Relaxed structures from a DFT study of OH on S's site in free-standing monolayer 1T-HfS2

They can include metastable forms and reference structures, such as a clean host or a free molecule. Learned potentials proposed many of the starting structures, and made any amorphous part.

A slab (HHf36OS71, charge +1), relaxed in HSE06:
109
Lattice="21.8967 0 0 -10.9484 18.9631 0 0 0 19" pbc="T T F"
S 1.912 1.045 7.435
S 19.991 1.015 7.412
S -0.072 4.331 7.382
S 5.474 1.061 7.544
S 3.626 4.167 7.531
S 18.24 4.216 7.539
S 7.379 4.261 7.545
S -7.288 16.754 7.528
S 10.95 16.875 7.535
S 9.137 1.065 7.606
S 12.768 1.062 7.622
S 16.388 1.059 7.568
S 10.962 4.227 7.636
S 14.591 4.227 7.616
S -1.858 7.405 7.583
S 1.821 7.393 7.564
S 5.485 7.375 7.594
S 9.14 7.386 7.638
S 16.411 7.38 7.632
S -3.665 10.535 7.644
S -0.011 10.539 7.627
S 3.65 10.538 7.615
S 7.304 10.534 7.633
S 10.954 10.532 7.646
S -5.477 13.672 7.641
S -1.834 13.686 7.64
S 1.821 13.692 7.631
S 5.47 13.688 7.621
S 9.127 13.69 7.611
S 12.77 13.678 7.621
S -3.652 16.835 7.61
S 7.282 16.831 7.562
S -0.002 16.852 7.623
S 3.64 16.85 7.616
S 12.774 7.382 7.655
S 14.595 10.532 7.66
Hf 1.589 3.19 8.779
Hf -7.296 18.82 8.838
Hf -0.013 0.121 8.872
Hf -1.791 3.101 8.888
Hf 5.586 3.233 8.851
Hf 7.289 18.957 8.942
Hf 16.436 3.159 9
Hf 3.635 6.301 8.957
Hf 18.245 6.3 9.02
Hf -0.033 6.364 8.971
Hf 1.827 9.485 9.036
Hf 5.464 9.485 9.045
Hf 5.472 15.802 9.044
Hf 9.127 15.833 8.985
Hf 12.727 15.791 9.006
Hf -3.644 18.96 8.999
Hf 0.005 18.956 9.047
Hf 3.649 18.96 9.04
Hf 9.17 3.159 9.063
Hf 12.794 3.16 9.064
Hf 10.96 6.328 9.088
Hf 14.603 6.32 9.076
Hf 7.315 6.362 9.054
Hf -1.838 9.49 9.062
Hf 9.128 9.496 9.074
Hf 12.775 9.482 9.097
Hf 16.419 9.473 9.092
Hf -3.649 12.629 9.082
Hf 0.001 12.641 9.065
Hf 3.649 12.644 9.061
Hf 10.938 12.643 9.061
Hf 14.59 12.637 9.091
Hf 7.296 12.654 9.055
Hf -5.456 15.761 9.064
Hf -1.818 15.8 9.054
Hf 1.828 15.8 9.059
O -0.027 2.128 9.53
S 3.566 2.114 10.277
S 1.77 5.156 10.342
S -9.155 18.003 10.341
S 7.241 2.129 10.411
S 18.332 2.106 10.38
S -1.787 5.175 10.379
S 5.447 5.222 10.398
S 3.636 8.371 10.444
S -5.525 17.942 10.408
S 5.507 17.929 10.442
S 9.183 18.002 10.365
S 10.948 2.103 10.494
S 14.632 2.108 10.47
S 16.451 5.24 10.469
S 9.108 5.263 10.491
S 12.782 5.259 10.509
S -3.638 8.391 10.487
S 0.003 8.392 10.459
S 7.283 8.424 10.494
S 10.94 8.431 10.52
S 14.601 8.418 10.522
S -5.478 11.588 10.519
S -1.822 11.58 10.507
S 1.827 11.571 10.488
S 5.474 11.581 10.486
S 9.118 11.604 10.5
S 12.759 11.603 10.515
S -7.33 14.784 10.474
S -3.653 14.758 10.504
S -0.003 14.753 10.494
S 3.656 14.752 10.489
S 7.324 14.782 10.459
S 10.936 14.794 10.459
S -1.85 17.926 10.468
S 1.826 17.915 10.483
H 3.592 2.075 11.618

A slab (HHf36OS71, net moment 1 μB), relaxed in HSE06:
109
Lattice="21.8967 0 0 -10.9484 18.9631 0 0 0 19" pbc="T T F"
S 1.854 1.038 7.855
S 20.044 1.038 7.853
S 0.001 4.247 7.856
S 3.686 4.235 7.934
S 18.211 4.236 7.933
S 10.949 16.816 7.931
S 5.5 1.067 8
S 16.397 1.067 7.998
S -1.848 7.39 8.001
S 1.849 7.39 8
S 0 10.54 8.038
S -7.296 16.828 7.999
S 7.297 16.828 7.997
S -3.645 16.854 8.038
S 3.645 16.854 8.036
S 9.13 1.063 8.059
S 12.766 1.064 8.058
S 7.306 4.224 8.058
S 10.948 4.223 8.071
S 14.591 4.225 8.057
S 5.486 7.375 8.057
S 9.127 7.376 8.089
S 12.77 7.376 8.089
S 16.411 7.375 8.057
S -3.661 10.536 8.059
S 3.661 10.536 8.058
S 7.306 10.531 8.069
S 10.949 10.531 8.088
S 14.591 10.531 8.07
S -5.479 13.686 8.058
S -1.827 13.694 8.06
S 1.827 13.694 8.059
S 5.479 13.685 8.056
S 9.129 13.685 8.054
S 12.768 13.685 8.055
S 0 16.859 8.06
Hf 1.861 3.181 9.221
Hf 20.035 3.182 9.218
Hf 10.949 18.924 9.219
Hf 3.651 -0.001 9.366
Hf 18.246 0 9.363
Hf 0 6.323 9.367
Hf 10.949 0.001 9.493
Hf 5.486 3.157 9.458
Hf 9.127 3.163 9.503
Hf 12.769 3.163 9.502
Hf 16.41 3.157 9.456
Hf -3.652 6.334 9.458
Hf 3.652 6.333 9.458
Hf 7.3 6.322 9.509
Hf 10.948 6.324 9.527
Hf 14.597 6.322 9.51
Hf -5.478 9.484 9.502
Hf -1.823 9.483 9.468
Hf 1.824 9.483 9.468
Hf 5.478 9.484 9.501
Hf 9.126 9.48 9.526
Hf 12.771 9.481 9.526
Hf -7.299 12.639 9.502
Hf -3.65 12.642 9.494
Hf 0 12.643 9.49
Hf 3.65 12.642 9.492
Hf 7.299 12.639 9.5
Hf 10.948 12.642 9.507
Hf -9.115 15.795 9.454
Hf -5.472 15.803 9.468
Hf -1.824 15.803 9.49
Hf 1.825 15.803 9.489
Hf 5.472 15.803 9.466
Hf 9.115 15.795 9.453
Hf -3.648 18.961 9.469
Hf 3.649 18.961 9.467
O 0 2.105 10.183
S 3.536 2.119 10.79
S 18.36 2.119 10.787
S -1.779 5.163 10.789
S 1.779 5.163 10.79
S -9.191 18.002 10.788
S 9.19 18.001 10.786
S 7.264 2.105 10.919
S 10.949 2.104 10.934
S 14.634 2.105 10.917
S 5.44 5.248 10.903
S 16.457 5.247 10.902
S 9.113 5.26 10.947
S 12.784 5.259 10.947
S -3.63 8.398 10.918
S 0 8.374 10.867
S 3.631 8.399 10.918
S 7.286 8.423 10.946
S 14.61 8.423 10.947
S -5.471 11.591 10.934
S -1.823 11.575 10.918
S 1.824 11.575 10.918
S 5.472 11.591 10.932
S 9.122 11.603 10.945
S 12.774 11.603 10.945
S 0.001 14.749 10.928
S -7.316 14.781 10.917
S -3.661 14.758 10.918
S 3.661 14.758 10.916
S 7.315 14.781 10.915
S 10.948 14.79 10.899
S -5.521 17.937 10.867
S -1.837 17.915 10.918
S 1.838 17.915 10.917
S 5.522 17.937 10.865
S 10.948 8.429 10.969
H 0.001 2.105 11.147

A slab (HHf36OS71, net moment 1 μB), relaxed in HSE06:
109
Lattice="21.8967 0 0 -10.9484 18.9631 0 0 0 19" pbc="T T F"
S 1.902 1.042 7.436
S 19.988 1.017 7.424
S -0.069 4.327 7.38
S 5.484 1.057 7.549
S 3.627 4.177 7.536
S 18.242 4.212 7.545
S 7.368 4.255 7.526
S -7.289 16.766 7.508
S 10.947 16.876 7.538
S 9.139 1.062 7.606
S 12.769 1.057 7.627
S 16.39 1.056 7.581
S 10.963 4.223 7.629
S 14.594 4.221 7.608
S -1.857 7.404 7.583
S 1.823 7.395 7.566
S 5.481 7.377 7.593
S 9.139 7.384 7.626
S 12.775 7.379 7.637
S 16.416 7.377 7.621
S -3.659 10.536 7.629
S -0.007 10.54 7.63
S 3.649 10.539 7.62
S 7.299 10.536 7.631
S 10.951 10.534 7.626
S 14.597 10.533 7.641
S -5.475 13.674 7.628
S -1.828 13.689 7.639
S 1.823 13.693 7.642
S 5.469 13.691 7.631
S 9.123 13.695 7.61
S 12.771 13.682 7.609
S -3.646 16.838 7.606
S 7.281 16.833 7.574
S 0.001 16.853 7.626
S 3.641 16.851 7.63
Hf 1.597 3.187 8.787
Hf -7.295 18.826 8.847
Hf -0.008 0.125 8.877
Hf -1.785 3.105 8.899
Hf 5.582 3.23 8.868
Hf 7.3 0 9.002
Hf 16.434 3.161 9.007
Hf 3.637 6.295 8.965
Hf 7.313 6.348 9.046
Hf 18.248 6.3 9.017
Hf -0.026 6.359 8.971
Hf 1.827 9.478 9.045
Hf 5.467 9.478 9.05
Hf 10.942 12.645 9.05
Hf -5.459 15.769 9.05
Hf 9.134 15.834 8.995
Hf 12.737 15.798 9.001
Hf 7.293 18.96 8.96
Hf 14.596 -0.001 9.054
Hf 9.157 3.162 9.055
Hf 12.785 3.159 9.062
Hf 10.957 6.326 9.072
Hf 14.602 6.319 9.062
Hf -1.834 9.487 9.059
Hf 9.126 9.49 9.063
Hf 12.775 9.482 9.076
Hf 16.42 9.474 9.075
Hf -3.649 12.634 9.072
Hf 0 12.64 9.072
Hf 3.649 12.64 9.072
Hf 14.592 12.64 9.071
Hf 7.299 12.652 9.06
Hf -1.824 15.803 9.058
Hf 1.823 15.802 9.072
Hf 5.473 15.802 9.058
Hf -0.001 18.961 9.056
O -0.023 2.126 9.543
S 3.564 2.117 10.277
S 1.771 5.158 10.349
S -9.156 17.998 10.348
S 7.249 2.127 10.418
S 18.333 2.11 10.396
S -1.789 5.18 10.387
S 5.452 5.228 10.407
S -5.522 17.936 10.41
S 9.188 18 10.377
S 10.945 2.109 10.503
S 14.629 2.111 10.475
S 16.447 5.245 10.467
S 9.113 5.266 10.485
S 12.781 5.263 10.499
S -3.641 8.393 10.481
S 0.001 8.391 10.47
S 3.64 8.37 10.453
S 7.29 8.419 10.496
S 10.943 8.431 10.504
S 14.6 8.42 10.51
S -5.479 11.587 10.505
S -1.825 11.58 10.504
S 1.826 11.57 10.498
S 5.478 11.579 10.492
S 9.123 11.601 10.493
S 12.762 11.601 10.499
S -7.327 14.779 10.465
S -3.659 14.757 10.506
S -0.006 14.751 10.502
S 3.656 14.751 10.504
S 7.328 14.778 10.469
S 10.945 14.789 10.462
S -1.851 17.925 10.476
S 1.825 17.917 10.495
S 5.506 17.928 10.459
H 3.572 2.086 11.62

A slab (HHf36OS71, charge -1), relaxed in r2SCAN+rVV10:
109
Lattice="21.7999 0 0 -10.8999 18.8793 0 0 0 19" pbc="T T F"
S 1.889 1.006 7.604
S 5.482 1.048 7.722
S 3.618 4.191 7.717
S -7.25 16.753 7.725
S 10.896 16.795 7.722
S 9.098 1.047 7.772
S 12.724 1.048 7.801
S 16.334 1.057 7.801
S 19.915 1.097 7.816
S -0.076 4.23 7.814
S 7.271 4.197 7.754
S 10.907 4.192 7.785
S 14.55 4.187 7.817
S 5.438 7.339 7.772
S 9.085 7.344 7.774
S 12.727 7.337 7.791
S 16.366 7.333 7.817
S -1.832 7.354 7.8
S 1.804 7.352 7.788
S -3.629 10.484 7.802
S -0.007 10.489 7.803
S 3.63 10.492 7.793
S 7.262 10.493 7.785
S 10.9 10.489 7.777
S 14.539 10.486 7.788
S -5.442 13.624 7.775
S -1.813 13.629 7.792
S 1.816 13.636 7.799
S 5.446 13.638 7.795
S 9.08 13.647 7.777
S 12.717 13.631 7.759
S -3.62 16.774 7.767
S 0.008 16.781 7.792
S 3.631 16.788 7.804
S 7.253 16.788 7.792
S 18.257 4.143 7.947
Hf 0.022 0.107 9.113
Hf 1.736 3.079 9.112
Hf -7.263 18.877 9.119
Hf 7.27 0.001 9.197
Hf 10.908 0.004 9.229
Hf 18.182 0.036 9.234
Hf 5.423 3.143 9.156
Hf 9.084 3.146 9.208
Hf 12.74 3.145 9.237
Hf -0.023 6.266 9.231
Hf 3.604 6.261 9.193
Hf 7.255 6.287 9.196
Hf 10.904 6.289 9.214
Hf 14.552 6.283 9.243
Hf -5.436 9.42 9.239
Hf 1.807 9.424 9.233
Hf 5.44 9.434 9.217
Hf 9.081 9.441 9.212
Hf 12.722 9.44 9.216
Hf -7.266 12.587 9.213
Hf -3.633 12.579 9.231
Hf 0.003 12.579 9.238
Hf 3.635 12.586 9.233
Hf 7.268 12.6 9.22
Hf 10.899 12.601 9.201
Hf -5.45 15.73 9.199
Hf -1.813 15.731 9.22
Hf 1.825 15.735 9.238
Hf -9.095 15.757 9.16
Hf 5.459 15.75 9.236
Hf 9.097 15.778 9.198
Hf 14.548 0.01 9.257
Hf 16.409 3.144 9.268
Hf -3.6 6.244 9.268
Hf -1.819 9.423 9.257
Hf -1.67 3.063 9.599
O 0.158 2.009 9.874
S 3.589 2.082 10.57
S 7.241 2.101 10.621
S 1.816 5.154 10.62
S 5.439 5.221 10.621
S 9.072 5.244 10.643
S 3.634 8.362 10.649
S 7.265 8.381 10.645
S 9.09 11.543 10.648
S 12.712 11.547 10.647
S -7.281 14.705 10.625
S 10.915 14.706 10.627
S -5.466 17.841 10.607
S -9.091 17.878 10.572
S 9.162 17.877 10.624
S 10.884 2.101 10.659
S 14.512 2.094 10.692
S 12.705 5.249 10.668
S 16.337 5.252 10.707
S -3.64 8.412 10.692
S 0.012 8.404 10.678
S 10.896 8.393 10.65
S 14.524 8.398 10.669
S -5.46 11.55 10.662
S -1.819 11.549 10.676
S 1.821 11.538 10.67
S 5.458 11.532 10.661
S -3.641 14.693 10.652
S -0.005 14.687 10.668
S 3.635 14.68 10.671
S 7.292 14.697 10.653
S -1.828 17.834 10.651
S 1.805 17.828 10.676
S 5.444 17.814 10.681
S 18.068 2.006 10.761
S -1.786 5.378 10.76
H -1.467 2.95 11.396

A slab (HHf36OS71, charge -1), relaxed in HSE06:
109
Lattice="21.8967 0 0 -10.9484 18.9631 0 0 0 19" pbc="T T F"
S 1.902 1.011 7.602
S 5.506 1.051 7.717
S 3.631 4.206 7.711
S 7.302 4.213 7.744
S 12.776 13.692 7.741
S -7.28 16.831 7.716
S 10.946 16.874 7.707
S 9.137 1.051 7.764
S 12.778 1.052 7.793
S 16.406 1.062 7.798
S 19.998 1.103 7.817
S 10.955 4.209 7.776
S 14.616 4.203 7.812
S -0.077 4.253 7.819
S -1.839 7.384 7.797
S 1.809 7.384 7.78
S 5.462 7.37 7.757
S 9.125 7.373 7.759
S 12.784 7.368 7.779
S 16.44 7.365 7.811
S -3.646 10.531 7.792
S -0.008 10.536 7.792
S 3.644 10.538 7.777
S 7.294 10.537 7.764
S 10.95 10.533 7.758
S 14.605 10.531 7.775
S -5.465 13.685 7.763
S -1.822 13.691 7.783
S 1.822 13.698 7.785
S 5.469 13.699 7.776
S 9.121 13.707 7.754
S -3.637 16.849 7.759
S 0.006 16.856 7.783
S 3.645 16.863 7.792
S 7.282 16.866 7.778
S 18.34 4.16 7.952
Hf 0.022 0.114 9.103
Hf 1.741 3.089 9.108
Hf 5.446 3.158 9.145
Hf -9.137 15.828 9.141
Hf -7.293 18.96 9.114
Hf 7.302 0.001 9.187
Hf 10.955 0.004 9.218
Hf 14.611 0.009 9.245
Hf 18.26 0.034 9.23
Hf 9.123 3.16 9.195
Hf 12.796 3.158 9.227
Hf -0.022 6.295 9.231
Hf 3.62 6.288 9.176
Hf 7.287 6.315 9.179
Hf 10.951 6.317 9.198
Hf 14.615 6.311 9.23
Hf -5.461 9.463 9.226
Hf -1.827 9.467 9.243
Hf 1.815 9.467 9.218
Hf 5.465 9.475 9.196
Hf 9.122 9.483 9.189
Hf 12.778 9.482 9.198
Hf -7.299 12.643 9.194
Hf -3.65 12.635 9.218
Hf 0.002 12.636 9.223
Hf 3.651 12.642 9.212
Hf 7.301 12.655 9.195
Hf 10.947 12.656 9.175
Hf -5.475 15.799 9.187
Hf -1.822 15.801 9.208
Hf 1.832 15.804 9.223
Hf 5.483 15.818 9.218
Hf 9.138 15.847 9.172
Hf 16.481 3.156 9.265
Hf -3.615 6.272 9.263
Hf -1.679 3.077 9.602
O 0.155 2.016 9.855
S 3.608 2.091 10.56
S 7.273 2.111 10.606
S 10.93 2.11 10.644
S 1.83 5.181 10.609
S 5.464 5.246 10.602
S 9.111 5.268 10.624
S 3.654 8.401 10.628
S 7.298 8.42 10.621
S 10.942 8.432 10.628
S -5.486 11.603 10.643
S 1.832 11.591 10.65
S 5.484 11.583 10.634
S 9.131 11.594 10.619
S 12.765 11.6 10.622
S 3.651 14.742 10.65
S -7.317 14.769 10.604
S -3.657 14.757 10.637
S 7.326 14.759 10.626
S 10.961 14.769 10.599
S -5.488 17.917 10.595
S -1.836 17.912 10.637
S 9.203 17.949 10.605
S -9.133 17.953 10.556
S 14.572 2.101 10.68
S 12.759 5.273 10.651
S 16.406 5.278 10.696
S 0.014 8.449 10.665
S 14.586 8.437 10.651
S -3.656 8.454 10.678
S -1.827 11.602 10.659
S -0.005 14.752 10.651
S 1.812 17.905 10.66
S 5.464 17.887 10.665
S 18.141 2.01 10.756
S -1.795 5.409 10.755
H -1.478 2.965 11.398

A slab (HHf36OS71, charge -2, net moment 1 μB), relaxed in r2SCAN+rVV10:
109
Lattice="21.7999 0 0 -10.8999 18.8793 0 0 0 19" pbc="T T F"
S 1.889 1.007 7.599
S 5.482 1.048 7.709
S 3.616 4.19 7.712
S 7.27 4.198 7.74
S 12.716 13.632 7.742
S -7.249 16.754 7.711
S 10.897 16.799 7.714
S 9.096 1.048 7.762
S 12.723 1.046 7.787
S 16.334 1.056 7.796
S 19.915 1.097 7.814
S -0.075 4.232 7.814
S 10.905 4.193 7.776
S 14.55 4.186 7.806
S 5.435 7.339 7.764
S 9.083 7.344 7.758
S 12.726 7.338 7.782
S 16.366 7.334 7.806
S -1.831 7.353 7.796
S 1.804 7.353 7.778
S -3.628 10.485 7.789
S -0.008 10.489 7.796
S 3.629 10.492 7.777
S 7.26 10.493 7.774
S 10.899 10.488 7.76
S 14.539 10.486 7.777
S -5.442 13.625 7.764
S -1.812 13.63 7.777
S 1.814 13.637 7.791
S 5.445 13.637 7.777
S 9.079 13.65 7.765
S -3.621 16.774 7.757
S 0.007 16.78 7.776
S 3.629 16.788 7.796
S 7.252 16.788 7.779
S 18.26 4.142 7.945
Hf 0.024 0.104 9.109
Hf 1.739 3.079 9.108
Hf 5.427 3.145 9.15
Hf -7.259 18.876 9.113
Hf 7.273 -0.001 9.186
Hf 10.906 0 9.22
Hf 14.545 0.007 9.249
Hf 18.178 0.028 9.231
Hf 9.083 3.146 9.198
Hf 12.736 3.143 9.229
Hf -0.016 6.273 9.23
Hf 3.608 6.264 9.188
Hf 7.256 6.29 9.188
Hf 10.9 6.291 9.207
Hf 14.549 6.284 9.235
Hf -5.437 9.424 9.23
Hf -1.817 9.427 9.249
Hf 1.811 9.43 9.226
Hf 5.441 9.435 9.21
Hf 9.079 9.442 9.203
Hf 12.719 9.442 9.208
Hf -7.266 12.587 9.201
Hf -3.63 12.582 9.222
Hf 0.005 12.581 9.23
Hf 3.636 12.586 9.225
Hf 7.267 12.599 9.21
Hf 10.896 12.598 9.19
Hf -5.447 15.729 9.187
Hf -1.811 15.73 9.212
Hf 1.824 15.733 9.23
Hf 5.456 15.744 9.227
Hf -9.095 15.753 9.151
Hf 9.096 15.774 9.189
Hf 16.406 3.142 9.261
Hf -3.6 6.246 9.262
Hf -1.666 3.061 9.603
O 0.161 2.007 9.871
S 3.593 2.081 10.568
S 7.244 2.1 10.613
S 1.819 5.154 10.618
S 5.441 5.221 10.62
S 9.074 5.243 10.635
S 3.638 8.362 10.643
S 7.267 8.382 10.644
S 10.898 8.392 10.642
S 9.091 11.543 10.645
S 12.713 11.546 10.636
S -7.28 14.703 10.615
S 7.295 14.695 10.644
S 10.916 14.704 10.621
S -5.463 17.839 10.599
S -1.827 17.833 10.65
S -9.089 17.876 10.568
S 9.163 17.875 10.618
S 10.884 2.1 10.655
S 14.513 2.094 10.684
S 12.705 5.248 10.663
S 16.336 5.252 10.699
S -3.64 8.411 10.685
S 0.015 8.407 10.679
S 14.525 8.399 10.664
S -1.818 11.548 10.669
S 1.823 11.539 10.672
S 5.461 11.531 10.652
S -5.459 11.55 10.657
S -3.64 14.692 10.65
S -0.003 14.686 10.661
S 3.636 14.678 10.672
S 1.807 17.827 10.668
S 5.443 17.811 10.679
S 18.066 2.005 10.758
S -1.786 5.379 10.758
H -1.457 2.94 11.401

A slab (HHf36OS71, net moment 1 μB), relaxed in HSE06:
109
Lattice="21.8967 0 0 -10.9484 18.9631 0 0 0 19" pbc="T T F"
S 1.921 1.025 7.409
S 20.008 1.05 7.438
S 0.081 4.332 7.373
S 3.671 4.22 7.529
S 18.287 4.18 7.537
S 14.551 4.261 7.525
S 7.307 16.776 7.51
S 10.964 16.884 7.531
S 5.525 1.062 7.56
S 9.15 1.065 7.611
S 12.781 1.069 7.601
S 16.433 1.065 7.553
S 7.324 4.23 7.593
S 10.957 4.231 7.62
S -1.807 7.398 7.556
S 1.872 7.411 7.57
S 5.5 7.386 7.608
S 9.143 7.388 7.628
S 12.778 7.39 7.619
S 16.435 7.381 7.587
S -3.632 10.544 7.603
S 0.025 10.547 7.615
S 3.678 10.546 7.62
S 7.319 10.542 7.636
S 10.964 10.541 7.619
S 14.615 10.541 7.619
S -5.452 13.696 7.611
S -1.803 13.7 7.624
S 1.849 13.697 7.628
S 5.495 13.685 7.625
S 9.142 13.692 7.606
S 12.789 13.701 7.598
S -7.266 16.839 7.555
S 3.668 16.847 7.604
S -3.621 16.857 7.609
S 0.022 16.861 7.613
Hf -1.581 3.193 8.791
Hf 3.674 0.004 8.94
Hf 0.027 0.13 8.87
Hf 1.8 3.111 8.886
Hf 16.334 3.238 8.873
Hf 7.313 18.831 8.853
Hf 7.319 0.007 9.033
Hf 10.968 0.004 9.045
Hf 14.616 0.007 9.003
Hf 5.48 3.168 8.986
Hf 9.13 3.166 9.048
Hf -3.618 6.301 8.961
Hf 3.667 6.306 9.001
Hf 7.312 6.327 9.049
Hf 0.045 6.365 8.961
Hf 14.602 6.356 9.041
Hf -5.448 9.485 9.038
Hf -1.808 9.485 9.03
Hf 1.852 9.494 9.046
Hf -7.281 12.659 9.044
Hf 10.973 12.652 9.043
Hf -9.115 15.841 8.981
Hf -5.455 15.809 9.036
Hf 9.178 15.806 9.001
Hf 12.758 3.168 9.05
Hf 10.958 6.333 9.064
Hf 5.494 9.481 9.066
Hf 9.14 9.489 9.069
Hf 12.789 9.498 9.055
Hf -3.63 12.647 9.053
Hf 0.018 12.647 9.056
Hf 3.667 12.641 9.065
Hf 7.323 12.647 9.068
Hf -1.804 15.809 9.054
Hf 1.842 15.81 9.05
Hf 5.477 15.776 9.052
O 0.045 2.133 9.538
S 18.353 2.124 10.284
S -1.751 5.168 10.347
S 9.179 18.004 10.348
S 3.584 2.115 10.378
S 14.664 2.134 10.419
S 1.808 5.186 10.374
S 16.462 5.239 10.407
S -3.621 8.381 10.442
S -5.488 17.935 10.437
S 5.539 17.942 10.414
S -9.165 18.006 10.364
S 7.285 2.117 10.457
S 10.968 2.115 10.493
S 5.467 5.25 10.451
S 9.133 5.269 10.488
S 12.801 5.274 10.479
S 0.016 8.399 10.457
S 3.658 8.399 10.469
S 7.315 8.425 10.501
S 10.973 8.438 10.497
S 14.627 8.429 10.488
S -5.458 11.588 10.476
S -1.809 11.578 10.481
S 1.84 11.586 10.492
S 5.496 11.594 10.499
S 9.155 11.607 10.494
S 12.795 11.609 10.483
S -7.306 14.785 10.451
S -3.639 14.758 10.484
S 0.02 14.757 10.488
S 3.674 14.763 10.502
S 7.346 14.785 10.464
S 10.975 14.796 10.455
S -1.81 17.923 10.478
S 1.865 17.931 10.47
H 18.339 2.097 11.627

A slab (HHf36OS71, charge -1, net moment 2 μB), relaxed in HSE06:
109
Lattice="21.8967 0 0 -10.9484 18.9631 0 0 0 19" pbc="T T F"
S 1.853 1.038 7.86
S 20.045 1.037 7.851
S 0.001 4.245 7.854
S 3.684 4.235 7.937
S 18.211 4.235 7.933
S 10.948 16.817 7.935
S 5.499 1.065 7.996
S 16.396 1.066 8
S 14.591 4.224 8.05
S -1.849 7.391 8.001
S 1.848 7.389 7.995
S 16.411 7.375 8.05
S -0.001 10.54 8.039
S -7.297 16.83 7.996
S 7.298 16.828 7.993
S -3.647 16.855 8.041
S 3.644 16.854 8.038
S 9.128 1.063 8.061
S 12.766 1.063 8.052
S 7.304 4.223 8.053
S 10.947 4.223 8.069
S 5.484 7.375 8.058
S 9.126 7.376 8.082
S 12.769 7.377 8.087
S -3.661 10.536 8.053
S 3.66 10.535 8.055
S 7.305 10.531 8.07
S 10.948 10.532 8.082
S 14.59 10.532 8.069
S -5.48 13.687 8.06
S -1.828 13.695 8.056
S 1.826 13.695 8.061
S 5.479 13.686 8.054
S 9.128 13.686 8.056
S 12.768 13.686 8.051
S -0.001 16.859 8.056
Hf 1.861 3.178 9.227
Hf 20.035 3.182 9.222
Hf 10.952 18.924 9.226
Hf 3.651 -0.001 9.374
Hf 18.248 0 9.366
Hf 0.001 6.321 9.368
Hf 7.298 -0.001 9.472
Hf 10.948 0.001 9.495
Hf 14.598 0 9.468
Hf 5.485 3.155 9.459
Hf 9.126 3.162 9.503
Hf 12.769 3.162 9.501
Hf 16.41 3.157 9.455
Hf -3.652 6.333 9.456
Hf 3.652 6.33 9.46
Hf 7.298 6.318 9.509
Hf 10.949 6.322 9.524
Hf 14.598 6.321 9.507
Hf -5.477 9.484 9.501
Hf -1.824 9.482 9.469
Hf 1.822 9.48 9.47
Hf 5.477 9.482 9.502
Hf 9.127 9.479 9.524
Hf 12.772 9.48 9.524
Hf -7.298 12.639 9.502
Hf -3.65 12.642 9.495
Hf -0.001 12.642 9.492
Hf 3.65 12.642 9.494
Hf 7.3 12.639 9.501
Hf 10.95 12.644 9.508
Hf -9.114 15.796 9.457
Hf -5.474 15.804 9.472
Hf -1.826 15.803 9.493
Hf 1.824 15.804 9.491
Hf 5.474 15.805 9.468
Hf 9.118 15.797 9.456
O 0.001 2.104 10.185
S 3.537 2.12 10.802
S 18.361 2.118 10.795
S -1.778 5.162 10.796
S 1.781 5.164 10.793
S -9.191 18.002 10.801
S 9.191 17.999 10.791
S 7.267 2.105 10.921
S 10.949 2.103 10.94
S 14.635 2.105 10.918
S 5.441 5.247 10.912
S 16.457 5.247 10.901
S 9.115 5.259 10.946
S -3.629 8.397 10.919
S 0 8.374 10.875
S 3.633 8.398 10.919
S -5.471 11.59 10.941
S -1.821 11.574 10.919
S 1.824 11.574 10.924
S 5.473 11.59 10.933
S 9.123 11.601 10.95
S 12.776 11.601 10.945
S 0.002 14.748 10.93
S -7.314 14.779 10.919
S -3.66 14.757 10.927
S 3.662 14.758 10.923
S 7.317 14.779 10.917
S 10.949 14.788 10.909
S -5.518 17.935 10.873
S -1.837 17.915 10.927
S 1.839 17.914 10.918
S 5.522 17.937 10.873
S 12.784 5.259 10.951
S 7.288 8.422 10.95
S 10.95 8.427 10.967
S 14.611 8.423 10.95
H 0.002 2.104 11.149
